Relaxed crystal structures

Y3Fe4GaO12 (I-42d), relaxed in r2SCAN+U:
{"group": "I-42d", "cell": {"a": 12.371, "c": 12.388}, "sites": [["Y", "8c", 0, 0, 0.2498], ["Y", "8d", 0.1248, 0.25, 0.125], ["Y", "8d", 0.6261, 0.25, 0.125], ["Fe", "4a", 0, 0, 0], ["Fe", "4b", 0, 0, 0.5], ["Fe", "8d", 0.3753, 0.25, 0.125], ["Fe", "16e", -0.0006, 0.2492, 0.8745], ["Ga", "8d", 0.8754, 0.25, 0.125], ["O", "16e", 0.0264, 0.1931, 0.7242], ["O", "16e", 0.0277, 0.6933, 0.0268], ["O", "16e", 0.0565, 0.0998, 0.4014], ["O", "16e", 0.0569, 0.5992, 0.3483], ["O", "16e", 0.1519, 0.2215, 0.932], ["O", "16e", 0.1507, 0.723, 0.818]]}

Fe9Ga7O24 (P1), relaxed in r2SCAN+U:
{"group": "P1", "cell": {"a": 5.087, "b": 8.759, "c": 9.428, "alpha": 90.1, "beta": 89.91, "gamma": 89.89}, "sites": [["Fe", "1a", 0, 0, 0], ["Fe", "1a", 0.0003, 0.3118, 0.7744], ["Fe", "1a", 0.0127, 0.6869, 0.7866], ["Fe", "1a", 0.3676, 0.6205, 0.2853], ["Fe", "1a", 0.3818, 0.3052, 0.4987], ["Fe", "1a", 0.5132, 0.1169, 0.7877], ["Fe", "1a", 0.8671, 0.1857, 0.2849], ["Fe", "1a", 0.882, 0.5001, 0.5005], ["Fe", "1a", 0.8811, 0.8132, 0.2746], ["Ga", "1a", 0.017, 1, 0.5806], ["Ga", "1a", 0.3676, 0.3057, 0.0823], ["Ga", "1a", 0.381, 0.9931, 0.2734], ["Ga", "1a", 0.4992, 0.8003, 0.9984], ["Ga", "1a", 0.5019, 0.4925, 0.7747], ["Ga", "1a", 0.5151, 0.8054, 0.5822], ["Ga", "1a", 0.8661, 0.5007, 0.0801], ["O", "1a", 0.0332, 0.6497, 0.3815], ["O", "1a", 0.0353, 0.3209, 0.4106], ["O", "1a", 0.0433, 0.9925, 0.3842], ["O", "1a", 0.1725, 0.4771, 0.6569], ["O", "1a", 0.1752, 0.8222, 0.6424], ["O", "1a", 0.1822, 0.1411, 0.1506], ["O", "1a", 0.204, 0.4833, 0.1426], ["O", "1a", 0.2084, 0.1623, 0.6493], ["O", "1a", 0.2234, 0.8287, 0.156], ["O", "1a", 0.3432, 0.6507, 0.8822], ["O", "1a", 0.3489, 0.3132, 0.8854], ["O", "1a", 0.3455, 0.9781, 0.9118], ["O", "1a", 0.5366, 0.4844, 0.4086], ["O", "1a", 0.5348, 0.8151, 0.3854], ["O", "1a", 0.5373, 0.1531, 0.3807], ["O", "1a", 0.6676, 0.3311, 0.6566], ["O", "1a", 0.673, 0.6657, 0.1448], ["O", "1a", 0.6779, 0.983, 0.6425], ["O", "1a", 0.7069, 0.3238, 0.1421], ["O", "1a", 0.7016, 0.6414, 0.6512], ["O", "1a", 0.7154, 0.9809, 0.1591], ["O", "1a", 0.8412, 0.4934, 0.8839], ["O", "1a", 0.8408, 0.8226, 0.9127], ["O", "1a", 0.8463, 0.1495, 0.8824]]}

Y3Fe5O12 (Ia-3d), relaxed in r2SCAN+U:
{"group": "Ia-3d", "cell": {"a": 12.393}, "sites": [["Y", "24c", 0.125, 0, 0.25], ["Fe", "16a", 0, 0, 0], ["Fe", "24d", 0.375, 0, 0.25], ["O", "96h", 0.0268, 0.0569, 0.6507]]}
